Relaxed crystal structures

Li3Fe2O6 (Fdd2), relaxed in r2SCAN+U:
{"group": "Fdd2", "cell": {"a": 5.691, "b": 8.251, "c": 17.053}, "sites": [["Fe", "8a", 0, 0, 0.5857], ["Fe", "8a", 0, 0, 0.4191], ["Li", "8a", 0, 0, 0.0899], ["Li", "8a", 0, 0, 0.9322], ["Li", "8a", 0, 0, 0.7551], ["O", "16b", 0.283, 0.0108, 1.005], ["O", "16b", 0.0059, 0.2476, 0.602], ["O", "16b", 0.9836, 0.2284, 0.4127]]}

Fe15Si8O32 (C2/m), relaxed in r2SCAN+U:
{"group": "C2/m", "cell": {"a": 11.525, "b": 11.69, "c": 8.215, "beta": 90.98}, "sites": [["Fe", "2a", 0, 0, 0], ["Fe", "4f", 0.25, 0.25, 0.5], ["Fe", "4h", 0, 0.2505, 0.5], ["Fe", "4i", 0.2709, 0, 0.0005], ["Fe", "8j", 0.1157, 0.3784, 0.2359], ["Fe", "8j", 0.1254, 0.1246, 0.2508], ["Si", "4i", 0.126, 0, 0.6273], ["Si", "4i", 0.3764, 0, 0.3798], ["Si", "8j", 0.1304, 0.2455, 0.8749], ["O", "4i", 0.0089, 0, 0.7407], ["O", "4i", 0.2433, 0, 0.7494], ["O", "4i", 0.262, 0, 0.2529], ["O", "4i", 0.4943, 0, 0.2731], ["O", "8j", 0.0125, 0.2478, 0.7578], ["O", "8j", 0.1256, 0.1141, 0.5106], ["O", "8j", 0.1293, 0.1289, 0.9906], ["O", "8j", 0.1286, 0.3832, 0.5071], ["O", "8j", 0.1319, 0.3604, 0.9882], ["O", "8j", 0.2468, 0.2454, 0.7599]]}

Fe9Si5O20 (C2), relaxed in r2SCAN+U:
{"group": "I2", "cell": {"a": 13.037, "b": 8.159, "c": 12.891, "beta": 90.5}, "sites": [["Fe", "4c", 0.7527, -0.0049, 0.508], ["Fe", "4c", 0.897, 0.2355, 0.5596], ["Fe", "4c", 0.7831, 0.7425, 0.8416], ["Fe", "4c", 0.5522, -0.0017, 0.0996], ["Fe", "4c", 0.6984, 0.2507, 0.1493], ["Fe", "4c", 0.9454, 0, 0.8869], ["Fe", "4c", 0.1014, 0.2524, 0.9509], ["Fe", "4c", 0.3486, 0.0046, 0.6987], ["Fe", "4c", 0.5105, 0.2676, 0.753], ["Si", "4c", 0.9038, 0.3858, 0.8022], ["Si", "4c", 0.8047, 0.8765, 0.0973], ["Si", "2b", 0.5, 0.3795, 0], ["Si", "4c", 0.6024, 0.6273, 0.1986], ["Si", "4c", 0.799, 0.6144, 0.6017], ["Si", "2a", 0, 0.6314, 0], ["O", "4c", 0.8565, 0.2723, 0.7094], ["O", "4c", 0.9487, 0.258, 0.8923], ["O", "4c", 0.9967, 0.4994, 0.7533], ["O", "4c", 0.8158, 0.502, 0.8521], ["O", "4c", 0.7556, 0.7586, 0.0042], ["O", "4c", 0.8519, 0.7614, 0.1921], ["O", "4c", 0.8995, 0.9916, 0.0509], ["O", "4c", 0.7126, 0.9928, 0.1439], ["O", "4c", 0.4568, 0.2599, 0.9051], ["O", "4c", 0.5932, 0.4938, 0.9583], ["O", "4c", 0.6482, 0.7465, 0.2916], ["O", "4c", 0.5537, 0.7411, 0.1046], ["O", "4c", 0.514, 0.5108, 0.2492], ["O", "4c", 0.694, 0.5103, 0.1513], ["O", "4c", 0.8447, 0.7251, 0.6977], ["O", "4c", 0.7532, 0.7353, 0.5098], ["O", "4c", 0.7052, 0.4943, 0.6411], ["O", "4c", 0.8926, 0.4999, 0.5531], ["O", "4c", 0.0472, 0.7496, 0.0949], ["O", "4c", 0.9085, 0.5143, 0.0461]]}

Li4Fe3O8 (P4332), relaxed in r2SCAN+U:
{"group": "P4_332", "cell": {"a": 8.226}, "sites": [["Li", "4b", 0.625, 0.625, 0.625], ["Li", "12d", 0.125, 0.6317, 0.6183], ["Fe", "12d", 0.125, 0.3717, 0.8783], ["O", "8c", 0.3821, 0.3821, 0.3821], ["O", "24e", 0.1167, 0.1275, 0.4019]]}
